Relaxed surfaces of KTe2Hf4Si6 (Cmmm)

Miller indices refer to the conventional cell with roughly a = 3.7 Å, b = 38.2 Å, c = 3.7 Å. A slab's termination, or an adsorbate's site, needn't be the most stable one. Unless it was free, the lattice is the bulk crystal's, which may come from another functional.

A (010) slab (8 Hf, 2 K, 12 Si and 4 Te atoms), relaxed in r2SCAN+rVV10:
26
Lattice="5.1721 0 0 0.016 5.1721 0 0 0 34.7863" pbc="T T F"
K 0 0 7.892
Te 2.586 0 10.265
Te 0.008 2.586 10.265
Hf 0 0 11.735
Hf 2.594 2.586 11.711
Si 1.299 1.295 13.755
Si 3.881 1.295 13.761
Si 1.307 3.877 13.762
Si 3.889 3.877 13.755
Hf 2.586 0 15.873
Hf 0.008 2.586 15.873
Si 0 0 16.616
Si 2.594 2.586 16.617
Si 3.883 1.293 18.171
Si 1.305 3.879 18.169
Hf 1.297 1.293 18.914
Hf 3.891 3.879 18.914
Si 0.01 2.588 21.031
Si 2.592 2.588 21.025
Si 0.018 5.17 21.025
Si 2.6 5.17 21.031
Hf 3.883 1.293 23.051
Hf 1.305 3.879 23.076
Te 1.297 1.293 24.521
Te 3.891 3.879 24.521
K 3.883 1.293 26.895

A (131) slab (20 Hf, 5 K, 30 Si and 10 Te atoms), relaxed in r2SCAN+rVV10 with the first 21 atoms held:
65
Lattice="5.1721 0 0 -1.3051 19.6137 0 0 0 27.5676" pbc="T T F"
Te 2.586 2.431 11.739
Hf 0 3.879 12.031
Si 1.289 10.44 12.036
Hf 3.875 11.167 12.183
Hf 2.586 7.936 12.85
Si 0 8.662 12.996
Hf 1.289 15.223 13.001
Te 3.875 16.671 13.293
Si 1.297 5.604 13.698
Si 3.883 5.61 13.7
K 1.289 19.102 13.784
Si 0 12.981 13.868
Si 2.586 12.987 13.869
Te 0.008 1.92 14.274
Hf 2.594 3.368 14.566
Si 3.883 9.929 14.571
Hf 1.297 10.655 14.718
Hf 0.008 7.424 15.385
Si 2.594 8.151 15.531
Hf 3.883 14.712 15.536
Te 1.297 16.159 15.828
Te 3.851 17.25 7.681
Si -0.022 9.79 7.837
K 2.589 0.581 7.861
Hf 2.553 8.951 7.989
Hf 1.261 16.043 8.233
Si 1.301 6.607 8.705
Si 3.846 6.633 8.705
Si -0.064 13.873 8.87
Si 2.592 13.857 8.872
Te 0.003 2.984 8.978
Si 3.813 11.09 9.247
Hf 2.589 4.41 9.564
Hf 1.235 11.604 9.67
Hf 0.006 8.496 10.326
Si 2.627 9.231 10.517
Hf 3.857 15.699 10.464
Te 1.279 17.285 10.737
K 0.001 0.07 10.914
Si 1.297 6.136 11.164
Si 3.879 6.135 11.161
Si 0.002 13.474 11.343
Si 2.556 13.471 11.348
Si 1.327 5.12 16.219
Si 3.881 5.117 16.225
Si 0.004 12.456 16.407
Si 2.586 12.455 16.404
K 3.882 18.521 16.654
Te 2.604 1.305 16.83
Hf 0.026 2.892 17.104
Si 1.257 9.36 17.05
Hf 3.877 10.095 17.241
Hf 2.648 6.987 17.898
Hf 1.294 14.181 18.004
Si 0.07 7.5 18.321
Te 3.88 15.607 18.59
Si 1.291 4.734 18.695
Si 3.947 4.718 18.697
Si 0.037 11.958 18.863
Si 2.582 11.984 18.863
Hf 2.622 2.548 19.335
Hf 1.33 9.64 19.579
Si 3.905 8.8 19.73
K 1.294 18.01 19.706
Te 0.032 1.341 19.887

A (151) slab (20 Hf, 5 K, 30 Si and 10 Te atoms), relaxed in r2SCAN+rVV10 with the first 23 atoms held:
65
Lattice="5.1721 0 0 1.273 20.2842 0 0 0 27.8872" pbc="T T F"
Si 5.172 8.376 11.858
Si 1.297 5.254 12.172
Si 3.883 5.26 12.174
Te 5.18 1.527 12.283
Hf 1.289 14.885 12.682
Hf 2.594 2.927 12.754
Te 3.875 16.285 13.153
Si 2.586 12.558 13.264
Si 5.172 12.552 13.262
Si 3.883 9.436 13.578
Hf 1.297 10.138 13.814
K 1.289 18.636 13.944
Hf 5.18 6.849 14.073
Si 2.594 7.551 14.309
Si 1.305 4.435 14.625
Si 3.891 4.429 14.623
Te 2.602 0.703 14.734
Hf 3.883 14.061 15.134
Hf 5.188 2.102 15.205
Te 1.297 15.46 15.604
Si 2.594 11.728 15.713
Si 5.18 11.734 15.715
Si 1.305 8.612 16.03
Te 3.863 17.561 7.647
Hf 1.275 16.303 8.075
K 0.013 0.19 8.168
Si 2.565 14.03 8.424
Si 5.156 14.027 8.42
Si 3.888 10.975 8.479
Hf 1.278 11.684 9.007
Si 2.524 9.182 9.125
Hf 5.126 8.537 9.311
Te 2.597 2.421 9.609
Si 1.267 6.085 9.754
Si 3.885 6.064 9.772
Hf 3.864 15.659 10.205
Hf 5.181 3.769 10.362
Te 1.285 17.207 10.708
Si 2.571 13.329 10.822
Si 5.169 13.336 10.816
Si 1.32 10.163 11.117
K 3.871 19.571 11.154
Hf 3.867 10.923 11.33
Hf 2.587 7.711 11.619
Hf 3.891 9.276 16.268
Hf 2.61 6.064 16.558
K 3.879 17.701 16.733
Si 5.157 6.825 16.77
Si 1.308 3.652 17.072
Si 3.906 3.658 17.065
Te 1.294 20.064 17.179
Hf 1.296 13.218 17.525
Hf 2.613 1.328 17.683
Si 2.592 10.924 18.115
Si 5.21 10.903 18.133
Te 3.88 14.567 18.278
Hf 1.351 8.45 18.576
Si 3.953 7.805 18.762
Hf 5.199 5.303 18.88
Si 2.589 6.012 19.408
Si 1.322 2.96 19.467
Si 3.912 2.957 19.463
K 1.292 16.797 19.719
Hf 5.203 0.684 19.812
Te 3.887 19.711 20.24

A (170) slab (16 Hf, 4 K, 24 Si and 8 Te atoms), relaxed in r2SCAN+rVV10:
52
Lattice="3.6629 0 0 0 23.0866 0 0 0 27.1808" pbc="T T F"
Si 0 12.058 7.833
Si 0 15.858 7.953
Hf 0 9.484 8.338
K 0 3.89 8.643
Te 1.831 7.228 8.579
Hf 1.831 13.994 8.95
Si 1.831 20.097 8.992
Te 1.831 0.899 9.092
Si 1.831 11.218 9.27
Hf 1.831 17.416 9.329
Hf 0 21.906 10.031
Si 0 15.713 10.282
Si 0 19.21 10.441
Si 0 13.412 10.841
Si 0 10.109 10.869
Hf 0 7.396 11.034
Te 1.831 5.123 11.656
K 0 2.006 11.934
Hf 1.831 11.84 12.031
Si 1.831 18.151 11.981
Hf 1.831 15.365 12.215
Si 1.831 9.037 12.261
Te 1.831 22.022 12.359
Si 0 13.698 13.24
Hf 0 19.798 13.179
Si 0 17.119 13.445
Si 0 7.989 13.736
Si 0 11.41 13.941
Hf 0 5.31 14.002
Te 1.831 3.086 14.821
Si 1.831 16.072 14.92
Hf 1.831 9.743 14.965
Hf 1.831 13.268 15.149
K 0 0.015 15.247
Si 1.831 6.957 15.2
Te 1.831 19.985 15.524
Hf 0 17.712 16.146
Si 0 11.696 16.34
Si 0 14.999 16.312
Si 0 5.898 16.74
Si 0 9.395 16.898
Hf 0 3.202 17.15
Hf 1.831 7.692 17.851
Si 1.831 13.89 17.911
Te 1.831 1.122 18.089
Si 1.831 5.011 18.189
Hf 1.831 11.114 18.231
K 0 21.218 18.537
Te 1.831 17.88 18.601
Hf 0 15.624 18.843
Si 0 9.25 19.228
Si 0 13.05 19.347

A (261) slab (28 Hf, 7 K, 42 Si and 14 Te atoms), relaxed in r2SCAN+rVV10 with the first 33 atoms held:
91
Lattice="8.1854 0 0 2.4435 19.8414 0 0 0 27.0157" pbc="T T F"
Hf 4.897 12.199 11.55
Te 9.804 18.043 11.746
Si 3.258 14.447 11.819
K 1.629 0.807 11.924
Si 2.443 7.009 12.029
Te 4.083 3.413 12.103
Hf 8.99 9.258 12.299
Hf 6.536 5.046 12.53
Si 7.351 11.683 12.524
Si 5.712 14.655 12.61
Si 4.897 7.205 12.823
Si 3.258 10.177 12.908
Hf 4.072 16.814 12.902
Hf 1.619 12.602 13.133
Te 6.526 18.447 13.329
Si 8.165 14.851 13.403
K 6.536 1.211 13.508
Si 7.351 7.413 13.613
Te 0.804 3.817 13.687
Hf 5.712 9.661 13.883
Hf 3.258 5.449 14.114
Si 4.072 12.086 14.108
Si 2.433 15.059 14.193
Si 1.619 7.609 14.406
Si 8.165 10.581 14.491
Hf 8.98 17.218 14.486
Hf 6.526 13.006 14.716
Te 3.248 18.851 14.912
Si 4.887 15.254 14.986
K 3.258 1.615 15.091
Si 4.072 7.817 15.196
Te 5.712 4.22 15.27
Hf 2.433 10.065 15.466
Si 4.75 9.088 8.006
K 2.904 19.749 8.047
Si 5.417 6.67 8.075
Te 8.455 17.172 8.375
Te 2.511 2.961 8.481
Hf 3.262 11.292 8.579
Si 1.292 6.926 8.776
Si 1.738 13.584 8.778
Hf 7.492 5.438 8.973
Si 5.858 10.866 9.121
Hf 7.292 8.502 9.212
Hf 4.697 4.375 9.5
Si 4.059 13.814 9.479
K 4.769 0.311 9.63
Si 1.607 9.446 9.564
Si 3.368 6.592 9.726
Hf 2.401 15.998 9.786
Hf 8.228 11.749 10.026
Te 4.878 17.574 10.078
Si 6.524 14.041 10.242
Te 7.25 2.911 10.27
Si 5.724 6.729 10.571
Hf 4.12 8.966 10.753
Hf 1.693 4.699 10.873
Si 2.431 11.275 10.996
Si 8.975 14.219 10.999
Si 8.227 6.865 11.216
Hf 7.375 16.437 11.197
Si 6.527 9.864 11.321
Si 8.989 12.4 15.695
Hf 8.141 5.827 15.819
Si 7.289 15.399 15.799
Si 6.541 8.045 16.017
Si 4.9 10.989 16.02
Hf 5.638 17.565 16.143
Hf 3.21 13.298 16.263
Si 9.792 15.535 16.445
Te 8.265 19.353 16.745
Si 8.992 8.223 16.774
Te 2.453 4.689 16.938
Hf 7.288 10.515 16.99
Hf 4.93 6.266 17.23
Si 3.962 15.672 17.289
K 8.304 2.111 17.385
Si 3.271 8.45 17.537
Si 5.723 12.818 17.451
Hf 2.634 17.888 17.516
Hf 8.224 13.762 17.804
Si 1.473 11.398 17.895
Hf 8.024 16.826 18.043
Si 5.593 8.68 18.238
Si 6.039 15.337 18.24
Hf 4.069 10.971 18.437
Te 4.819 19.303 18.535
Te 7.061 5.092 18.64
Si 10.099 15.593 18.94
K 4.427 2.515 18.968
Si 2.58 13.176 19.009

A (171) slab (20 Hf, 5 K, 30 Si and 10 Te atoms), relaxed in r2SCAN+rVV10 with the first 22 atoms held:
65
Lattice="5.1721 0 0 -1.3211 21.2503 0 0 0 26.6044" pbc="T T F"
K 1.273 20.149 11.805
Hf 3.867 15.467 12.459
Si 1.289 9.951 12.721
Si -0.008 13.089 12.769
Si 2.578 13.083 12.766
Te 0.008 1.143 12.862
Hf 2.586 7.325 12.914
Hf 3.875 10.621 13.037
Te 1.281 16.803 13.088
Si 1.297 4.857 13.181
Si 3.883 4.863 13.184
Si 0 7.995 13.229
Hf 2.594 2.479 13.491
K 3.867 19.047 14.145
Hf 1.289 14.366 14.799
Si 3.883 8.849 15.061
Si 0 11.981 15.106
Si 2.586 11.987 15.109
Te 2.602 0.041 15.201
Hf 0.008 6.223 15.253
Hf 1.297 9.52 15.376
Te 3.875 15.702 15.428
Te 1.266 18.643 7.724
Si 1.29 12.066 7.844
Te 0.006 3.592 8.03
Hf 3.85 17.376 8.024
Si -0.029 15.082 8.132
Si 2.556 15.08 8.129
Si -0.068 10.206 8.284
Hf 2.532 9.562 8.406
Hf 3.853 12.696 8.45
K 0.008 0.197 8.461
Si 3.844 7.098 8.535
Si 1.292 7.073 8.555
Hf 2.591 4.699 8.849
Hf 1.267 16.512 10.076
Si 3.891 10.941 10.374
Si -0.025 14.129 10.437
Si 2.573 14.137 10.432
Te 2.593 2.229 10.485
Hf -0.004 8.471 10.586
Hf 1.269 11.681 10.668
Te 3.86 17.996 10.746
Si 1.305 5.981 10.83
Si 3.868 5.984 10.83
Si 2.579 9.058 10.928
Hf 0.003 3.576 11.066
Si 1.31 3.804 15.517
Si 3.881 3.797 15.523
Si 2.554 6.992 15.586
Hf 0.016 1.43 15.871
K 1.283 17.956 16.609
Hf 3.874 13.248 17.072
Si -0.005 10.918 17.411
Si 2.615 10.898 17.422
Hf 2.602 5.229 17.502
Hf 3.929 8.398 17.568
Si 1.356 7.732 17.674
Si 1.32 2.823 17.842
Si 3.893 2.826 17.846
Hf 2.608 0.541 17.946
Te 1.286 14.567 17.983
Si -0.01 5.879 18.098
Te 3.87 20.374 18.18
K 3.87 16.58 19.2

A (061) slab (32 Hf, 8 K, 48 Si and 16 Te atoms), relaxed in r2SCAN+rVV10:
104
Lattice="7.3031 0 0 -1.8258 22.145 0 0 0 28.2805" pbc="T T F"
K 0 0.61 7.076
Te 1.83 3.289 7.973
Te 5.473 3.289 7.974
Si 1.828 7.112 8.222
Si 5.475 7.112 8.222
Si 1.826 12.504 8.79
Si 5.477 12.504 8.789
Hf 1.826 9.673 8.871
Hf 5.477 9.673 8.871
Hf 0 5.207 9.114
Hf 3.651 5.203 9.119
Si 1.826 16.124 9.229
Si 5.477 16.121 9.228
Si 0 11.369 9.737
Si 3.652 11.369 9.737
Si 0 7.851 9.772
Si 3.652 7.85 9.773
Hf 1.826 18.641 9.915
Hf 5.477 18.632 9.916
Hf 0.001 14.158 10.175
Hf 3.65 14.158 10.175
Te -0.014 20.849 10.255
Te 3.666 20.849 10.257
K 3.651 1.68 10.46
K 0 1.832 10.717
Si 0.002 16.849 10.747
Si 3.65 16.849 10.747
Te 1.826 4.901 11.418
Te 5.477 4.901 11.418
Si 1.826 8.787 11.379
Si 5.477 8.787 11.379
Hf 1.826 11.55 11.759
Hf 5.477 11.551 11.759
Si 1.826 14.507 12.097
Si 5.477 14.507 12.096
Hf 0 7.061 12.432
Hf 3.652 7.061 12.435
Si 1.826 17.803 12.391
Si 5.477 17.803 12.392
Hf 1.826 20.488 12.76
Hf 5.477 20.486 12.759
Si 0 9.726 12.897
Si 3.652 9.727 12.896
Si 0 13.163 12.878
Si 3.651 13.164 12.878
Hf 0 15.997 13.442
Hf 3.652 15.996 13.442
Te 1.828 0.576 13.523
Te 5.475 0.576 13.524
Si 0.001 18.761 13.868
Si 3.651 18.761 13.868
K 3.652 3.604 14.093
K 0 3.667 14.187
Si 1.825 10.654 14.413
Si 5.478 10.654 14.413
Te 1.823 6.694 14.757
Te 5.48 6.694 14.757
Hf 1.826 13.419 14.838
Hf 5.477 13.419 14.838
Si 1.826 16.252 15.402
Si 5.478 16.252 15.402
Si 1.826 19.689 15.384
Si 5.477 19.689 15.384
Hf 0 8.928 15.521
Hf 3.652 8.929 15.521
Hf 0 0.21 15.846
Hf 3.652 0.209 15.848
Si 0 11.613 15.89
Si 3.651 11.613 15.888
Si 0 14.909 16.184
Si 3.651 14.909 16.184
Hf 0 17.865 16.521
Hf 3.652 17.865 16.522
Te 1.825 2.37 16.863
Te 5.478 2.37 16.863
Si 0 20.628 16.901
Si 3.652 20.628 16.901
Si 1.824 12.566 17.534
Si 5.479 12.566 17.534
K 3.651 5.438 17.564
K 0 5.591 17.82
Te 1.84 8.566 18.025
Te 5.463 8.566 18.024
Hf 1.825 15.258 18.106
Hf 5.478 15.258 18.106
Hf 0 10.774 18.366
Hf 3.652 10.783 18.365
Si 1.826 18.046 18.544
Si 5.477 18.047 18.543
Si 1.826 21.564 18.508
Si 5.477 21.565 18.507
Si 0 13.291 19.052
Si 3.651 13.294 19.052
Hf 0 2.067 19.161
Hf 3.652 2.063 19.166
Hf 0 19.743 19.41
Hf 3.652 19.743 19.41
Si 0 16.912 19.491
Si 3.652 16.911 19.491
Si 1.824 0.158 20.059
Si 5.479 0.158 20.059
Te 1.822 3.981 20.307
Te 5.481 3.981 20.307
K 3.652 6.661 21.205
